Relaxed structures: C2/c Nb2O5(100) on R-3m Sr3P2O8(01-12)

3 cells of Nb2O5(100) on 2 of Sr3P2O8(01-12), with [001] along [2-1-10]; the film is strained by −0.4% and −3.3% in the plane and +1.4% along its normal. The learned potential PET-MAD placed the film on the substrate, for up to three pairs of terminations. DFT then relaxed up to 6 Å on each side of the interface, with the rest of the substrate held and the rest of the film rigid, and the same atoms of each slab alone.

The interface (36 Nb, 170 O, 20 P and 30 Sr atoms), relaxed in r2SCAN+rVV10:
256
Lattice="5.3633 0 0 0 14.5455 0 0 0 53.76" pbc="T T F"
O 2.682 3.683 6.885
O 2.682 10.956 6.885
Sr 5.362 3.048 7.372
Sr 5.362 10.321 7.372
O 2.69 6.2 7.493
O 2.69 13.473 7.493
P 2.684 4.766 7.976
P 2.684 12.039 7.976
O 1.377 1.553 8.819
O 3.987 1.552 8.821
O 1.377 8.826 8.819
O 3.987 8.825 8.821
O 1.408 4.545 8.889
O 3.957 4.541 8.892
O 1.408 11.817 8.889
O 3.957 11.813 8.892
Sr 0.002 6.704 8.995
Sr 0.002 13.977 8.995
P 2.681 1.377 9.628
P 2.681 8.65 9.628
O 2.682 7.269 10.309
O 2.682 14.542 10.309
O 2.68 2.47 10.744
Sr 0.001 2.969 10.668
O 2.68 9.742 10.744
Sr 0.001 10.242 10.668
O 5.363 5.543 11.207
O 5.363 12.815 11.207
Sr 2.683 5.032 11.278
Sr 2.683 12.305 11.278
O 0 0.746 11.634
O 0 8.019 11.634
P 0 6.643 12.3
P 0 13.916 12.3
O 1.258 3.477 12.987
O 4.105 3.477 12.987
O 1.258 10.749 12.987
O 4.105 10.749 12.987
Sr 2.682 1.34 13.084
Sr 2.682 8.613 13.084
O 1.258 6.476 13.181
O 4.105 6.476 13.181
O 1.258 13.749 13.181
O 4.105 13.749 13.181
P 0 3.31 13.868
P 0 10.583 13.868
O 0 1.926 14.519
O 0 9.199 14.519
Sr 2.682 4.933 14.815
Sr 2.682 12.206 14.815
O 0 4.404 14.958
O 0 11.677 14.958
O 2.682 0.253 15.412
O 2.682 7.526 15.412
Sr 0 6.997 15.555
Sr 0 14.27 15.555
O 2.682 2.731 15.851
O 2.682 10.004 15.851
P 2.682 1.348 16.502
P 2.682 8.621 16.502
O 1.424 5.454 17.19
O 3.939 5.454 17.19
O 1.424 12.727 17.19
O 3.939 12.727 17.19
Sr 0 3.318 17.287
Sr 0 10.59 17.287
O 1.424 1.181 17.384
O 3.939 1.181 17.384
O 1.424 8.454 17.384
O 3.939 8.454 17.384
P 2.682 5.287 18.071
P 2.682 12.56 18.071
O 2.682 3.904 18.722
O 2.682 11.177 18.722
Sr 0 6.911 19.018
Sr 0 14.183 19.018
O 2.682 6.382 19.161
O 2.682 13.655 19.161
O 0 2.231 19.615
O 0 9.504 19.615
Sr 2.682 1.702 19.758
Sr 2.682 8.975 19.758
O 0 4.709 20.054
O 0 11.982 20.054
P 0 3.325 20.705
P 0 10.598 20.705
O 1.258 0.159 21.392
O 4.105 0.159 21.392
O 1.258 7.432 21.392
O 4.105 7.432 21.392
Sr 2.682 5.295 21.489
Sr 2.682 12.568 21.489
O 1.258 3.159 21.586
O 4.105 3.159 21.586
O 1.258 10.431 21.586
O 4.105 10.431 21.586
P 0.003 0.001 22.282
P 5.362 7.266 22.263
O 5.35 5.882 22.913
O 5.358 13.179 22.966
Sr 2.677 8.886 23.211
Sr 2.699 1.587 23.264
O 0.019 1.097 23.389
O 5.362 8.367 23.351
O 2.683 4.075 23.8
O 2.642 11.547 23.836
Sr 5.345 3.705 23.912
O 2.621 6.567 24.035
Sr 5.345 10.958 24.029
O 2.714 14.006 24.501
P 2.686 5.255 24.832
P 2.644 12.547 25.033
Sr 0.069 7.203 25.528
O 3.973 2.179 25.624
O 4.001 5.156 25.622
O 3.859 9.273 25.624
O 1.331 9.453 25.599
Sr 5.282 14.411 25.641
O 1.396 5.053 25.656
O 3.932 12.287 25.842
O 1.338 12.37 25.824
O 1.481 1.957 26.145
P 2.554 8.958 26.414
P 2.891 2.12 26.71
O 2.411 7.49 26.689
Sr 0.095 3.884 27.379
O 3.283 0.814 27.523
O 2.999 3.381 27.596
Sr 5.083 10.761 27.554
O 2.637 9.814 27.718
O 4.795 12.964 28.802
O 0.773 8.179 29.017
O 2.14 13.388 29.091
O 1.258 2.915 29.285
O 4.363 5.108 29.334
Nb 3.459 0.147 29.393
O 3.556 7.652 29.401
O 4.225 2.154 29.584
O 1.574 5.55 29.578
Nb 2.727 4.163 29.722
Nb 2.572 9.322 29.781
O 1.218 10.884 29.805
Nb 5.184 6.904 29.871
O 3.96 10.349 29.93
Nb 0.699 12.618 30.161
O 5.052 0.058 30.532
O 2.208 0.938 30.514
Nb 0.455 1.844 30.628
O 2.552 3.8 31.574
O 2.294 8.681 31.622
O 5.138 7.366 31.684
O 2.065 13.169 31.743
O 4.971 12.366 31.765
O 5.27 2.984 31.998
O 0.594 0.646 32.924
O 3.241 1.05 33.011
O 0.518 5.319 33.108
O 3.168 5.916 33.094
O 0.412 10.126 33.081
O 3.086 10.788 33.107
Nb 1.972 4.325 33.407
Nb 1.946 9.207 33.392
Nb 1.987 13.98 33.359
Nb 4.649 6.892 33.496
Nb 4.624 11.709 33.451
Nb 4.644 2.019 33.585
O 3.759 3.587 34.31
O 1.084 7.667 34.287
O 3.761 8.418 34.265
O 1.036 12.556 34.301
O 3.736 13.299 34.269
O 1.139 2.854 34.355
O 2.06 0.402 35.4
O 4.745 1.147 35.401
O 2.06 5.25 35.4
O 4.745 5.995 35.401
O 2.06 10.099 35.4
O 4.745 10.844 35.401
Nb 1.193 1.917 36.246
Nb 3.883 4.458 36.238
Nb 1.193 6.766 36.246
Nb 3.883 9.307 36.238
Nb 1.193 11.615 36.246
Nb 3.883 14.155 36.238
O 2.668 2.901 36.618
O 5.356 3.502 36.628
O 2.668 7.75 36.618
O 5.356 8.351 36.628
O 2.668 12.598 36.618
O 5.356 13.199 36.628
O 3.458 0.288 37.977
O 0.763 1.256 37.98
O 3.458 5.137 37.977
O 0.763 6.104 37.98
O 3.458 9.985 37.977
O 0.763 10.953 37.98
O 4.217 2.893 39.324
O 1.539 3.5 39.336
O 4.217 7.742 39.324
O 1.539 8.348 39.336
O 4.217 12.59 39.324
O 1.539 13.197 39.336
Nb 0.325 1.938 39.713
Nb 3.015 4.477 39.708
Nb 0.325 6.786 39.713
Nb 3.015 9.325 39.708
Nb 0.325 11.635 39.713
Nb 3.015 14.174 39.708
O 4.829 0.403 40.552
O 2.152 1.149 40.552
O 4.829 5.251 40.552
O 2.152 5.998 40.552
O 4.829 10.1 40.552
O 2.152 10.846 40.552
O 0.456 2.826 41.651
O 3.141 3.571 41.652
O 0.456 7.675 41.651
O 3.141 8.42 41.652
O 0.456 12.523 41.651
O 3.141 13.268 41.652
Nb 2.282 2.038 42.48
Nb 4.961 4.359 42.486
Nb 2.282 6.887 42.48
Nb 4.961 9.208 42.486
Nb 2.282 11.736 42.48
Nb 4.961 14.056 42.486
O 1.081 0.457 42.875
O 3.763 1.091 42.881
O 1.081 5.306 42.875
O 3.763 5.94 42.881
O 1.081 10.155 42.875
O 3.763 10.788 42.881
O 1.824 2.689 44.22
O 4.51 3.709 44.227
O 1.824 7.538 44.22
O 4.51 8.557 44.227
O 1.824 12.386 44.22
O 4.51 13.406 44.227
Nb 1.708 2.112 46.011
Nb 4.396 4.277 46.021
Nb 1.708 6.961 46.011
Nb 4.396 9.125 46.021
Nb 1.708 11.81 46.011
Nb 4.396 13.974 46.021
O 2.789 0.571 46.053
O 0.102 1.004 46.05
O 2.789 5.419 46.053
O 0.102 5.852 46.05
O 2.789 10.268 46.053
O 0.102 10.701 46.05
O 3.177 3.017 46.849
O 3.177 7.866 46.849
O 3.177 12.714 46.849
O 0.503 3.408 46.851
O 0.503 8.257 46.851
O 0.503 13.105 46.851

The strained slab of C2/c Nb2O5(100) alone (36 Nb and 90 O atoms), relaxed in r2SCAN+rVV10:
126
Lattice="5.3633 0 0 0 14.5455 0 0 0 32" pbc="T T F"
O 1.131 12.838 7.015
O 3.764 3.338 7.072
O 3.859 7.8 7.25
O 1.076 3.054 7.372
O 1.179 8.278 7.371
O 3.821 12.882 7.425
O 1.307 5.691 7.577
O 4.21 10.284 7.709
O 3.397 0.932 7.783
Nb 2.5 4.282 8.018
Nb 5.27 11.769 8.043
Nb 2.383 13.937 8.024
Nb 5.038 2.052 8.052
Nb 5.196 6.881 8.094
Nb 2.582 9.159 8.12
O 0.716 0.535 8.225
O 1.555 10.699 8.416
O 3.999 5.484 8.499
O 4.975 2.662 9.835
O 2.318 3.695 9.834
O 2.412 13.417 9.845
O 5.249 7.533 9.888
O 2.577 8.505 9.899
O 5.09 12.33 9.854
O 0.492 0.439 11.22
O 3.169 1.069 11.241
O 0.49 5.283 11.238
O 3.183 5.918 11.222
O 0.503 10.118 11.22
O 3.176 10.766 11.235
Nb 4.67 2.016 11.606
Nb 1.99 4.329 11.589
Nb 4.678 6.872 11.59
Nb 1.993 9.168 11.602
Nb 4.673 11.711 11.6
Nb 1.987 14.03 11.6
O 1.114 2.795 12.429
O 3.799 3.554 12.429
O 1.129 7.647 12.448
O 3.815 8.401 12.447
O 1.122 12.496 12.432
O 3.805 13.252 12.432
O 2.096 0.378 13.538
O 4.781 1.123 13.539
O 2.096 5.227 13.538
O 4.781 5.972 13.539
O 2.096 10.075 13.538
O 4.781 10.82 13.539
Nb 1.228 1.894 14.383
Nb 3.918 4.435 14.376
Nb 1.228 6.742 14.383
Nb 3.918 9.284 14.376
Nb 1.228 11.591 14.383
Nb 3.918 14.132 14.376
O 2.703 2.877 14.756
O 0.029 3.479 14.765
O 2.703 7.726 14.756
O 0.029 8.327 14.765
O 2.703 12.575 14.756
O 0.029 13.176 14.765
O 3.494 0.265 16.114
O 0.799 1.232 16.117
O 3.494 5.113 16.114
O 0.799 6.081 16.117
O 3.494 9.962 16.114
O 0.799 10.929 16.117
O 4.252 2.87 17.462
O 1.574 3.476 17.473
O 4.252 7.718 17.462
O 1.574 8.325 17.473
O 4.252 12.567 17.462
O 1.574 13.173 17.473
Nb 3.051 4.453 17.846
Nb 3.051 9.302 17.846
Nb 3.051 14.15 17.846
Nb 0.36 1.914 17.851
Nb 0.36 6.763 17.851
Nb 0.36 11.611 17.851
O 4.865 0.379 18.69
O 2.188 1.126 18.689
O 4.865 5.228 18.69
O 2.188 5.974 18.689
O 4.865 10.077 18.69
O 2.188 10.823 18.689
O 0.492 2.803 19.789
O 3.177 3.548 19.79
O 0.492 7.651 19.789
O 3.177 8.396 19.79
O 0.492 12.5 19.789
O 3.177 13.245 19.79
Nb 2.317 2.015 20.617
Nb 4.996 4.336 20.623
Nb 2.317 6.864 20.617
Nb 4.996 9.184 20.623
Nb 2.317 11.712 20.617
Nb 4.996 14.033 20.623
O 1.117 0.434 21.012
O 3.799 1.068 21.018
O 1.117 5.282 21.012
O 3.799 5.916 21.018
O 1.117 10.131 21.012
O 3.799 10.765 21.018
O 1.86 2.666 22.357
O 4.546 3.685 22.364
O 1.86 7.514 22.357
O 4.546 8.534 22.364
O 1.86 12.363 22.357
O 4.546 13.382 22.364
Nb 1.743 2.089 24.148
Nb 1.743 6.938 24.148
Nb 1.743 11.786 24.148
O 2.825 0.547 24.191
O 0.137 0.98 24.188
Nb 4.431 4.253 24.158
O 2.825 5.396 24.191
O 0.137 5.829 24.188
Nb 4.431 9.102 24.158
O 2.825 10.244 24.191
O 0.137 10.677 24.188
Nb 4.431 13.95 24.158
O 3.212 2.994 24.986
O 0.539 3.385 24.989
O 3.212 7.842 24.986
O 0.539 8.233 24.989
O 3.212 12.691 24.986
O 0.539 13.082 24.989
